Relaxed structures from a DFT study of an O vacancy holding one H in amorphous In-Ga-Zn oxide (In:Ga:Zn = 3:1:2)

They can include metastable forms and reference structures, such as a clean host or a free molecule. Learned potentials proposed many of the starting structures, and made any amorphous part.

A periodic cell (Ga12HIn36O95Zn24, charge +1), relaxed in r2SCAN:
168
Lattice="12.8884 0 0 0 12.8884 0 0 0 12.8884" pbc="T T T"
Zn 3.509 1.113 0.14
In 10.545 1.955 0.053
O 3.352 5.816 0.059
Ga 4.166 7.414 0.054
O 9.826 10.272 0.065
In 9.189 4.988 0.237
In 0.64 12.31 0.215
O 10.523 6.924 0.268
O 9.088 0.309 0.361
O 4.375 2.858 0.513
In 6.495 3.012 0.526
O 12.72 9.885 0.476
O 8.616 2.827 0.782
O 4.812 10.48 1.094
O 1.968 1.051 1.239
O 0.465 7.204 1.173
O 0.283 4.522 1.428
Zn 11.166 10.779 1.379
Ga 5.729 12.271 1.432
O 7.946 7.603 1.466
In 6.412 9.143 1.464
In 0.327 2.429 1.571
O 7.395 11.353 1.615
Zn 6.535 6.04 1.713
O 5.063 7.391 1.709
In 1.391 9.072 1.675
O 12.326 12.397 1.911
O 6.58 1.133 2.049
Ga 8.429 1.389 1.988
In 11.774 6.037 2.027
O 2.103 11.038 2.047
O 11.159 2.231 2.217
O 9.822 5.18 2.222
O 6.084 4.207 2.269
Zn 4.23 3.608 2.404
O 3.03 5.029 2.771
O 4.587 12.445 2.929
Zn 2.902 0.981 2.966
O 2.815 8.545 3.149
In 3.956 10.409 3.126
O 10.473 10.845 3.182
O 9.193 0.322 3.265
Zn 11.11 0.465 3.315
In 9.04 6.992 3.269
O 11.046 7.575 3.284
O 6.027 9.741 3.421
O 1.147 2.5 3.482
O 8.352 2.905 3.549
In 8.425 11.077 3.468
In 0.709 11.713 3.519
In 3.817 6.728 3.581
O 7.108 6.329 3.748
O 0.206 9.664 3.66
O 4.162 2.218 3.832
In 10.305 3.705 3.775
In 1.303 4.603 3.82
O 12.127 4.916 3.947
In 5.747 0.803 4.105
In 6.897 4.19 4.29
O 8.715 9.002 4.259
O 2.197 0.003 4.469
In 11.054 9.368 4.497
O 1.724 6.58 4.712
O 12.364 0.071 4.814
In 6.687 8.353 4.766
O 7.356 12.258 4.821
Zn 8.508 1.347 4.887
O 9.75 5.622 4.996
Zn 11.56 6.409 5.038
In 1.543 8.757 5
O 5.033 4.66 5.087
O 3.489 10.244 5.203
O 10.232 2.131 5.276
O 4.733 7.459 5.317
In 0.93 1.745 5.396
O 6.71 2.031 5.544
Zn 3.765 3.269 5.538
O 1.938 3.894 5.765
O 11.987 8.02 5.916
In 2.944 11.97 6.245
O 1.075 10.575 6.267
O 7.178 7.239 6.428
O 6.355 9.788 6.439
Ga 6.66 11.574 6.407
O 5.171 12.728 6.352
Zn 8.774 6.159 6.503
Zn 4.215 8.969 6.467
O 10.807 10.463 6.523
O 7.471 4.603 6.631
O 12.519 2.828 6.738
In 5.626 5.822 6.72
In 2.036 5.964 6.69
In 12.522 12.008 6.773
O 2.194 8.125 6.948
O 1.457 0.514 7.006
Ga 5.696 1.56 7.042
Ga 10.83 2.147 6.976
O 4 2.175 7.167
Zn 10.865 8.559 7.422
Zn 9.7 11.719 7.49
O 11.068 0.425 7.689
O 3.809 5.602 7.699
O 7.837 12.086 7.729
O 9.297 7.466 7.997
O 9.667 2.995 8.117
Ga 7.946 3.642 8.096
O 0.533 5.48 8.055
In 7.028 8.49 8.062
In 0.969 9.406 8.056
Ga 0.43 3.649 8.17
O 4.623 8.996 8.384
O 3.209 11.82 8.372
O 6.613 2.382 8.476
In 2.773 1.147 8.631
O 12.824 11.182 8.776
O 6.151 6.652 8.867
O 12.175 8.473 8.925
O 2.033 3.181 9.058
Zn 4.268 7.209 9.088
Ga 3.784 10.359 9.307
Zn 3.18 4.719 9.389
O 12.231 2.929 9.538
Ga 9.305 6.439 9.544
Zn 12.588 6.548 9.464
O 10.033 11.512 9.489
O 8.254 4.757 9.597
Zn 8.048 11.369 9.581
O 10.911 5.645 9.685
O 7.49 9.561 9.665
In 11.548 0.322 9.815
O 1.008 0.701 9.861
O 2.1 9.667 9.854
O 4.471 1.116 10.026
Ga 5.645 2.529 10.101
In 10.339 3.643 10.08
O 2.887 6.506 10.109
In 11.462 10.208 10.182
Zn 1.3 11.671 10.267
O 4.935 4.23 10.449
O 10.087 1.539 10.788
In 6.571 5.861 10.815
O 4.755 10.678 10.827
In 0.821 2.447 10.94
Zn 2.111 8.02 10.96
Zn 6.159 9.274 11.024
Zn 5.439 12.537 10.992
O 8.455 7.01 11.058
H 10.909 8.778 11.155
O 0.448 6.923 11.289
O 12.28 11.824 11.312
O 7.466 12.175 11.252
Zn 8.302 1.041 11.424
O 6.858 2.288 11.44
O 5.423 7.548 11.594
O 1.894 3.786 11.948
O 2.296 11.961 11.94
O 10.634 3.938 12.134
Zn 3.816 4.166 12.098
In 12.117 8.089 12.504
O 7.322 9.667 12.517
Zn 3.542 10.642 12.543
O 12.62 1.552 12.589
In 8.95 8.318 12.622
O 2.803 8.704 12.733
O 5.039 0.079 12.799
O 7.109 5.101 12.755
In 1.316 5.596 12.839
Ga 8.336 11.399 12.833

A periodic cell (Ga12HIn36O95Zn24, charge +1), relaxed in HSE06:
168
Lattice="12.8884 0 0 0 12.8884 0 0 0 12.8884" pbc="T T T"
Ga 4.147 7.402 0.048
O 9.801 10.243 0.049
In 10.568 1.97 0.053
O 3.321 5.813 0.097
Zn 3.531 1.167 0.184
O 10.51 6.925 0.243
In 0.614 12.372 0.195
O 9.125 0.264 0.338
In 9.211 4.981 0.251
O 4.412 2.885 0.532
O 12.698 9.854 0.479
In 6.529 3.026 0.552
O 8.634 2.774 0.819
O 4.804 10.469 1.109
O 0.467 7.202 1.156
O 1.973 1.081 1.265
O 0.242 4.523 1.346
Zn 11.156 10.764 1.359
Ga 5.706 12.242 1.438
O 7.942 7.609 1.465
In 6.388 9.123 1.466
In 0.342 2.459 1.592
O 7.396 11.364 1.609
Zn 6.539 6.057 1.708
O 5.046 7.384 1.701
In 1.38 9.078 1.66
Ga 8.429 1.238 1.887
O 12.328 12.385 1.897
O 6.585 1.116 2.037
In 11.795 6.046 2.019
O 2.109 11.021 2.068
O 11.182 2.231 2.205
O 9.847 5.201 2.211
O 6.096 4.23 2.269
Zn 4.251 3.623 2.438
O 3.035 5.024 2.843
O 4.593 12.435 2.946
Zn 2.929 0.952 2.988
O 2.779 8.551 3.149
In 3.945 10.402 3.137
O 10.445 10.844 3.161
O 9.174 0.353 3.291
Zn 11.106 0.483 3.314
In 9.05 7.01 3.258
O 11.046 7.594 3.253
O 5.99 9.689 3.41
O 1.124 2.532 3.516
In 8.415 11.062 3.465
In 0.706 11.716 3.499
O 8.363 3.02 3.617
In 3.784 6.765 3.566
O 7.125 6.36 3.744
O 0.197 9.685 3.674
O 4.185 2.201 3.839
In 10.317 3.735 3.764
In 1.318 4.608 3.895
O 12.146 4.937 3.917
In 5.777 0.793 4.098
O 8.702 9.002 4.247
In 6.908 4.258 4.287
In 11.051 9.384 4.476
O 2.179 12.88 4.472
O 1.704 6.597 4.737
O 12.366 0.057 4.808
In 6.682 8.339 4.767
O 7.286 12.181 4.77
Zn 8.529 1.46 4.862
O 9.758 5.66 4.983
Zn 11.561 6.434 5.006
In 1.519 8.77 5.006
O 5.079 4.619 5.141
O 3.47 10.245 5.205
O 10.289 2.157 5.261
O 4.724 7.437 5.298
In 0.914 1.716 5.392
O 6.735 1.954 5.571
Zn 3.784 3.245 5.561
O 1.969 3.917 5.804
O 11.968 8.046 5.888
O 1.072 10.578 6.286
In 2.94 11.965 6.251
O 7.159 7.231 6.432
O 6.342 9.758 6.436
Ga 6.647 11.544 6.386
O 5.164 12.691 6.393
Zn 8.771 6.16 6.5
Zn 4.209 8.953 6.452
O 10.811 10.483 6.5
O 12.546 2.822 6.744
O 7.486 4.609 6.669
In 5.636 5.806 6.742
In 2.056 5.988 6.703
In 12.521 12.001 6.767
O 2.175 8.14 6.943
O 1.466 0.512 6.999
Ga 10.851 2.158 6.973
Ga 5.717 1.513 7.065
O 4.029 2.145 7.181
Zn 10.861 8.57 7.404
Zn 9.707 11.731 7.48
O 11.085 0.433 7.686
O 3.818 5.628 7.712
O 7.836 12.052 7.699
O 9.296 7.465 7.991
O 9.68 2.989 8.117
Ga 7.955 3.631 8.115
O 0.558 5.489 8.055
In 7.007 8.479 8.058
In 0.965 9.418 8.059
Ga 0.462 3.66 8.159
O 4.602 8.996 8.381
O 3.188 11.82 8.38
O 6.629 2.367 8.495
In 2.78 1.148 8.628
O 12.812 11.19 8.777
O 6.157 6.65 8.881
O 12.171 8.489 8.905
O 2.053 3.177 9.044
Zn 4.271 7.209 9.096
Ga 3.773 10.358 9.304
Zn 3.194 4.72 9.401
Zn 12.572 6.556 9.446
O 12.255 2.98 9.538
Ga 9.296 6.442 9.536
O 10.032 11.502 9.478
O 8.268 4.75 9.607
O 7.448 9.56 9.648
Zn 8.043 11.354 9.56
O 10.9 5.655 9.686
In 11.538 0.306 9.805
O 2.09 9.664 9.843
O 1.004 0.717 9.858
O 4.481 1.12 10.025
Ga 5.661 2.524 10.121
In 10.358 3.652 10.066
O 2.914 6.502 10.15
In 11.464 10.215 10.177
Zn 1.291 11.684 10.26
O 4.961 4.226 10.47
O 10.113 1.539 10.79
In 6.585 5.863 10.822
O 4.735 10.675 10.826
In 0.821 2.458 10.925
O 8.439 7.038 11.032
Zn 2.103 8.025 10.955
Zn 6.14 9.266 11.025
Zn 5.425 12.536 11.008
H 10.925 8.786 11.138
O 7.47 12.166 11.244
O 0.437 6.931 11.279
O 12.258 11.837 11.306
Zn 8.32 1.03 11.411
O 6.856 2.26 11.474
O 5.428 7.526 11.614
O 1.909 3.797 11.901
O 2.244 11.937 11.954
O 10.6 3.925 12.117
Zn 3.825 4.183 12.117
In 12.107 8.077 12.5
O 7.297 9.65 12.529
O 12.64 1.578 12.598
In 8.93 8.303 12.619
Zn 3.527 10.652 12.554
O 2.8 8.7 12.733
O 4.99 0.042 12.817
O 7.155 5.093 12.753
In 1.3 5.592 12.798
Ga 8.313 11.359 12.812

A periodic cell (Ga12HIn36O95Zn24, net moment 1 μB), relaxed in r2SCAN:
168
Lattice="12.8884 0 0 0 12.8884 0 0 0 12.8884" pbc="T T T"
In 10.533 2.091 0.023
Ga 4.176 7.393 0.013
Zn 3.495 1.145 0.101
In 9.18 5.223 0.096
O 3.358 5.796 0.092
O 10.628 7.075 0.186
In 0.607 12.341 0.215
O 9.162 0.213 0.268
O 4.395 2.842 0.52
O 12.773 10.028 0.549
In 6.536 3.004 0.579
O 8.63 2.715 0.83
O 0.493 7.286 1.105
O 4.81 10.431 1.121
O 1.963 1.066 1.232
Zn 11.141 10.859 1.336
O 0.283 4.577 1.406
O 7.977 7.593 1.434
Ga 5.701 12.222 1.417
In 6.41 9.099 1.455
In 0.338 2.469 1.561
O 7.416 11.376 1.567
Zn 6.517 6.014 1.693
O 5.062 7.382 1.686
In 1.438 9.115 1.677
Ga 8.435 1.119 1.793
O 12.308 12.475 1.938
O 6.581 1.086 1.995
In 11.786 6.13 1.951
O 9.826 5.266 2.112
O 2.152 11.069 2.098
O 11.173 2.301 2.204
O 6.055 4.2 2.303
Zn 4.207 3.602 2.393
O 3.027 5.026 2.802
Zn 2.926 0.944 2.943
O 4.601 12.434 2.938
O 10.392 10.822 3.096
O 2.816 8.555 3.178
In 3.979 10.401 3.17
O 9.168 0.356 3.268
In 9.038 7.003 3.275
O 11.046 7.611 3.256
Zn 11.1 0.598 3.372
O 6.087 9.744 3.412
O 1.127 2.53 3.482
In 8.365 11.033 3.471
In 0.704 11.756 3.509
In 3.805 6.734 3.59
O 0.201 9.709 3.649
O 8.351 3.088 3.655
In 10.305 3.772 3.689
O 7.078 6.375 3.71
O 4.172 2.203 3.818
In 1.275 4.627 3.819
O 12.104 4.981 3.901
In 5.785 0.811 4.068
In 6.868 4.278 4.324
O 8.72 8.987 4.286
In 11.049 9.409 4.443
O 2.202 0.033 4.48
O 1.712 6.594 4.711
O 12.369 0.084 4.826
Zn 8.516 1.49 4.821
In 6.679 8.329 4.779
O 7.3 12.212 4.794
O 9.736 5.702 5.016
Zn 11.551 6.462 5.012
In 1.48 8.763 5.016
O 5.016 4.669 5.142
O 10.32 2.114 5.186
O 3.516 10.255 5.234
O 4.726 7.455 5.324
In 0.942 1.758 5.395
Zn 3.758 3.249 5.52
O 6.705 1.984 5.56
O 1.941 3.91 5.754
O 12.034 8.078 5.864
O 1.08 10.591 6.28
In 2.947 11.979 6.259
O 7.186 7.196 6.423
O 6.356 9.75 6.442
Ga 6.652 11.539 6.396
O 5.153 12.668 6.397
Zn 4.176 8.937 6.498
O 10.824 10.514 6.465
Zn 8.798 6.133 6.605
O 12.526 2.82 6.749
O 7.459 4.592 6.72
In 2.07 5.977 6.68
In 5.633 5.805 6.789
In 12.532 12.033 6.794
Ga 10.821 2.156 6.928
O 2.196 8.142 6.945
O 1.449 0.518 7.011
Ga 5.659 1.496 7.037
O 3.968 2.138 7.141
Zn 10.894 8.656 7.358
Zn 9.71 11.718 7.49
O 11.04 0.439 7.686
O 3.804 5.617 7.739
O 7.836 11.99 7.734
O 9.662 3.034 8.036
O 0.532 5.521 8.004
O 9.287 7.63 7.98
In 7.052 8.473 8.041
Ga 7.889 3.543 8.145
In 0.974 9.429 8.074
Ga 0.402 3.698 8.161
O 4.633 8.986 8.414
O 3.165 11.823 8.402
O 6.577 2.238 8.488
In 2.731 1.167 8.648
O 12.809 11.189 8.802
O 6.183 6.63 8.872
O 12.176 8.469 8.878
O 2.004 3.205 9.045
Zn 4.328 7.209 9.195
Ga 3.78 10.363 9.316
Zn 3.175 4.715 9.407
Zn 12.593 6.54 9.431
O 10.049 11.46 9.493
O 12.183 3.167 9.569
O 10.814 5.801 9.598
Zn 8.07 11.267 9.578
O 7.528 9.446 9.715
In 11.473 0.299 9.826
O 0.909 0.762 9.841
O 8.077 4.364 9.789
Ga 9.627 7.146 9.756
O 2.11 9.655 9.855
In 10.217 3.804 10.021
O 4.399 1.121 10.067
Ga 5.643 2.489 10.124
O 2.923 6.488 10.173
In 11.472 10.155 10.294
Zn 1.254 11.721 10.255
O 4.929 4.189 10.448
H 10.133 8.562 10.481
O 10.076 1.61 10.763
In 6.645 5.725 10.759
O 4.776 10.677 10.821
In 0.738 2.518 10.918
Zn 2.105 8.026 10.947
Zn 6.128 9.231 11.021
Zn 5.453 12.562 10.99
O 8.504 6.788 11.215
O 0.451 6.899 11.248
O 7.465 12.159 11.201
O 12.235 11.888 11.345
Zn 8.323 1.041 11.352
O 6.748 2.107 11.525
O 5.447 7.48 11.557
O 2.247 11.956 11.92
O 1.899 3.771 11.958
O 10.574 4.046 12.089
Zn 3.826 4.155 12.109
In 12.222 8.263 12.409
O 7.317 9.655 12.506
Zn 3.565 10.703 12.541
O 12.589 1.627 12.589
In 8.975 8.355 12.605
O 2.833 8.713 12.713
O 7.076 5.051 12.79
In 1.32 5.617 12.799
O 9.878 10.282 12.815
Ga 8.332 11.365 12.758
O 4.909 12.829 12.797

A periodic cell (Ga12HIn36O95Zn24, net moment 1 μB), relaxed in HSE06:
168
Lattice="12.8884 0 0 0 12.8884 0 0 0 12.8884" pbc="T T T"
In 10.533 2.114 0.041
Zn 3.515 1.179 0.142
In 9.207 5.283 0.076
O 3.328 5.798 0.109
O 10.616 7.095 0.172
In 0.579 12.384 0.199
O 9.164 0.179 0.272
O 4.426 2.865 0.528
O 12.757 10.007 0.544
In 6.566 3.016 0.58
O 8.63 2.659 0.856
O 0.488 7.287 1.09
O 4.8 10.431 1.125
O 1.966 1.095 1.254
O 0.254 4.578 1.343
Zn 11.135 10.847 1.329
O 7.975 7.603 1.421
Ga 5.685 12.203 1.426
In 6.387 9.088 1.452
In 0.344 2.493 1.58
O 7.408 11.37 1.578
Zn 6.526 6.028 1.669
O 5.05 7.373 1.665
In 1.424 9.122 1.663
Ga 8.423 1.056 1.784
In 11.802 6.137 1.946
O 12.314 12.466 1.93
O 6.577 1.066 2.005
O 9.845 5.285 2.092
O 2.149 11.055 2.116
O 11.184 2.308 2.208
O 6.072 4.214 2.29
Zn 4.23 3.607 2.415
O 3.04 5.019 2.86
Zn 2.946 0.913 2.961
O 4.597 12.422 2.951
O 10.384 10.826 3.096
O 11.045 7.627 3.231
O 2.782 8.56 3.17
In 3.965 10.393 3.174
O 9.152 0.372 3.3
In 9.048 7.019 3.254
Zn 11.095 0.604 3.371
O 6.026 9.678 3.399
O 1.095 2.558 3.512
In 8.369 11.023 3.467
In 0.699 11.758 3.499
In 3.776 6.769 3.565
O 8.371 3.157 3.69
In 10.324 3.798 3.674
O 7.097 6.393 3.691
O 0.198 9.726 3.665
O 4.19 2.186 3.82
In 1.292 4.63 3.877
O 12.125 4.999 3.873
In 5.806 0.793 4.059
In 6.879 4.331 4.292
O 8.698 8.989 4.258
In 11.054 9.418 4.429
O 2.184 0.023 4.487
O 1.7 6.606 4.729
O 12.37 0.079 4.826
Zn 8.54 1.562 4.824
In 6.672 8.311 4.773
O 7.231 12.129 4.754
O 9.743 5.729 4.996
Zn 11.551 6.48 4.984
In 1.468 8.774 5.02
O 10.348 2.158 5.192
O 5.077 4.616 5.193
O 3.494 10.253 5.234
O 4.717 7.429 5.297
In 0.928 1.738 5.395
Zn 3.777 3.227 5.535
O 6.731 1.903 5.573
O 1.97 3.925 5.778
O 12.015 8.096 5.842
O 1.075 10.593 6.296
In 2.939 11.971 6.267
O 7.172 7.181 6.417
O 6.347 9.714 6.441
Ga 6.639 11.504 6.386
O 5.149 12.628 6.447
Zn 4.176 8.918 6.479
O 10.827 10.53 6.45
Zn 8.8 6.129 6.595
In 2.089 5.995 6.686
O 12.55 2.815 6.764
O 7.488 4.592 6.759
In 5.656 5.775 6.81
In 12.534 12.031 6.794
Ga 10.841 2.168 6.936
O 2.179 8.151 6.938
O 1.455 0.517 7.006
Ga 5.677 1.454 7.051
O 3.991 2.105 7.146
Zn 10.89 8.673 7.344
Zn 9.718 11.728 7.488
O 11.055 0.446 7.69
O 3.819 5.638 7.739
O 7.838 11.953 7.708
O 0.554 5.527 8
O 9.284 7.639 7.973
In 7.049 8.455 8.033
O 9.677 3.018 8.058
In 0.973 9.437 8.075
Ga 7.904 3.53 8.168
Ga 0.427 3.707 8.164
O 4.614 8.986 8.407
O 3.141 11.822 8.41
O 6.586 2.231 8.494
In 2.736 1.172 8.644
O 12.805 11.193 8.8
O 6.193 6.623 8.878
O 12.174 8.481 8.862
O 2.021 3.201 9.033
Zn 4.334 7.207 9.188
Ga 3.769 10.361 9.31
Zn 3.189 4.716 9.409
Zn 12.58 6.544 9.413
O 10.052 11.456 9.489
O 12.204 3.22 9.584
O 10.802 5.812 9.6
Zn 8.068 11.254 9.566
Ga 9.626 7.163 9.746
O 7.507 9.438 9.697
In 11.452 0.29 9.83
O 0.908 0.781 9.841
O 8.09 4.354 9.805
O 2.102 9.65 9.842
In 10.229 3.813 10.024
O 4.41 1.12 10.058
Ga 5.653 2.483 10.132
O 2.94 6.487 10.188
Zn 1.25 11.739 10.249
In 11.486 10.164 10.278
O 4.945 4.183 10.458
H 10.141 8.578 10.484
O 10.095 1.607 10.785
In 6.662 5.72 10.757
O 4.758 10.673 10.816
In 0.73 2.521 10.918
Zn 2.1 8.026 10.938
Zn 6.118 9.226 11.015
Zn 5.442 12.557 11.005
O 8.505 6.809 11.205
O 0.442 6.906 11.241
O 7.466 12.15 11.196
O 12.224 11.9 11.338
Zn 8.331 1.03 11.376
O 6.755 2.104 11.537
O 5.449 7.463 11.559
O 1.904 3.783 11.916
O 2.208 11.943 11.938
O 10.537 4.045 12.087
Zn 3.826 4.167 12.12
In 12.215 8.257 12.402
O 7.293 9.65 12.515
Zn 3.547 10.703 12.543
O 12.591 1.651 12.608
In 8.959 8.368 12.597
O 2.828 8.707 12.709
O 7.118 5.05 12.783
In 1.304 5.615 12.766
O 9.85 10.271 12.822
Ga 8.313 11.351 12.758
O 4.891 12.824 12.813
Ga 4.162 7.381 12.885

A periodic cell (Ga12HIn36O95Zn24, charge -1), relaxed in r2SCAN:
168
Lattice="12.8884 0 0 0 12.8884 0 0 0 12.8884" pbc="T T T"
In 10.52 2.122 0.033
Ga 4.164 7.386 0.003
Zn 3.478 1.112 0.073
In 9.171 5.287 0.061
O 3.356 5.786 0.109
O 10.647 7.094 0.156
O 9.152 0.225 0.275
In 0.61 12.317 0.254
O 4.389 2.819 0.518
In 6.532 3 0.583
O 12.807 10.122 0.615
O 8.62 2.717 0.848
O 0.481 7.326 1.058
O 4.808 10.431 1.112
O 1.965 1.064 1.234
O 0.292 4.593 1.421
O 7.982 7.593 1.398
In 6.412 9.093 1.431
Zn 11.157 10.873 1.375
Ga 5.697 12.218 1.418
In 0.33 2.466 1.571
O 7.407 11.374 1.573
Zn 6.502 6.01 1.673
O 5.052 7.385 1.68
In 1.422 9.133 1.688
Ga 8.435 1.124 1.803
In 11.778 6.169 1.9
O 6.581 1.085 2.008
O 12.317 12.54 1.99
O 9.823 5.284 2.085
O 2.169 11.083 2.142
O 11.158 2.323 2.214
O 6.038 4.198 2.305
Zn 4.195 3.581 2.384
O 3.032 5.011 2.814
Zn 2.939 0.909 2.932
O 4.607 12.427 2.944
O 10.394 10.856 3.129
In 9.032 7.012 3.244
O 11.038 7.629 3.233
O 2.794 8.555 3.188
In 3.981 10.39 3.174
O 9.161 0.37 3.285
Zn 11.1 0.618 3.402
O 6.08 9.728 3.392
O 1.109 2.53 3.488
In 8.362 11.036 3.47
In 0.7 11.767 3.535
In 3.792 6.738 3.574
O 8.351 3.105 3.662
In 10.302 3.793 3.664
O 7.071 6.381 3.682
O 0.189 9.723 3.663
O 4.172 2.188 3.815
In 1.259 4.626 3.802
O 12.094 4.993 3.88
In 5.795 0.806 4.07
In 6.864 4.295 4.311
O 8.713 8.987 4.269
In 11.037 9.415 4.447
O 2.209 0.045 4.495
O 1.7 6.583 4.705
Zn 8.521 1.514 4.83
In 6.67 8.325 4.767
O 7.289 12.198 4.794
O 12.372 0.087 4.867
O 9.722 5.71 4.988
Zn 11.54 6.467 4.979
In 1.432 8.739 5.027
O 10.329 2.122 5.185
O 5.021 4.654 5.152
O 3.546 10.267 5.241
O 4.718 7.447 5.308
In 0.953 1.756 5.403
Zn 3.757 3.236 5.507
O 6.712 1.976 5.564
O 1.943 3.903 5.74
O 12.044 8.072 5.83
O 1.095 10.583 6.294
In 2.958 11.974 6.268
O 7.17 7.175 6.398
O 6.388 9.743 6.43
Ga 6.671 11.533 6.41
O 5.171 12.66 6.421
Zn 4.151 8.915 6.486
O 10.839 10.497 6.474
Zn 8.798 6.126 6.59
O 7.465 4.583 6.717
In 2.065 5.96 6.672
O 12.534 2.806 6.761
In 5.631 5.79 6.795
In 12.552 12.028 6.827
Ga 10.829 2.142 6.929
O 2.194 8.127 6.938
O 1.463 0.515 7.021
Ga 5.665 1.489 7.041
O 3.976 2.136 7.136
Zn 10.903 8.628 7.353
Zn 9.738 11.683 7.521
O 11.044 0.431 7.706
O 3.8 5.62 7.74
O 7.865 11.979 7.742
O 9.272 7.603 7.941
O 9.666 3.024 8.032
O 0.535 5.504 7.999
In 7.068 8.459 8.018
Ga 7.895 3.536 8.141
In 0.976 9.416 8.092
Ga 0.406 3.687 8.174
O 4.636 8.985 8.391
O 3.187 11.824 8.404
O 6.583 2.231 8.488
In 2.747 1.17 8.654
O 12.193 8.408 8.808
O 12.832 11.184 8.83
O 6.19 6.624 8.867
O 2.016 3.212 9.046
Zn 4.337 7.219 9.18
Ga 3.787 10.356 9.309
Zn 3.17 4.726 9.419
Zn 12.578 6.526 9.426
O 10.087 11.427 9.527
O 12.184 3.162 9.581
O 10.788 5.795 9.573
Zn 8.108 11.248 9.595
Ga 9.615 7.154 9.746
O 7.487 9.456 9.689
In 11.453 0.293 9.848
O 0.957 0.775 9.839
O 8.065 4.346 9.787
O 2.131 9.639 9.857
In 10.212 3.805 10.021
O 4.417 1.116 10.067
Ga 5.653 2.489 10.127
O 2.973 6.49 10.198
Zn 1.255 11.745 10.286
H 9.952 8.585 10.386
In 11.543 10.137 10.385
O 4.93 4.183 10.451
O 10.064 1.623 10.768
In 6.637 5.716 10.761
O 4.777 10.672 10.819
In 0.74 2.509 10.931
Zn 2.076 8.005 10.94
Zn 6.125 9.222 11.017
Zn 5.463 12.55 10.986
O 8.494 6.749 11.23
O 0.47 6.828 11.232
O 7.475 12.16 11.199
Zn 8.322 1.043 11.363
O 12.263 11.977 11.374
O 6.755 2.114 11.529
O 5.457 7.477 11.57
O 2.273 11.979 11.943
O 1.909 3.758 11.965
Zn 3.828 4.147 12.118
O 10.55 4.065 12.087
In 12.242 8.333 12.315
O 7.324 9.66 12.489
Zn 3.56 10.676 12.527
O 12.573 1.673 12.604
In 9.006 8.378 12.571
O 2.831 8.712 12.705
O 7.056 5.04 12.795
In 1.312 5.613 12.787
Ga 8.329 11.376 12.771
O 4.941 12.848 12.794
O 9.86 10.308 12.885
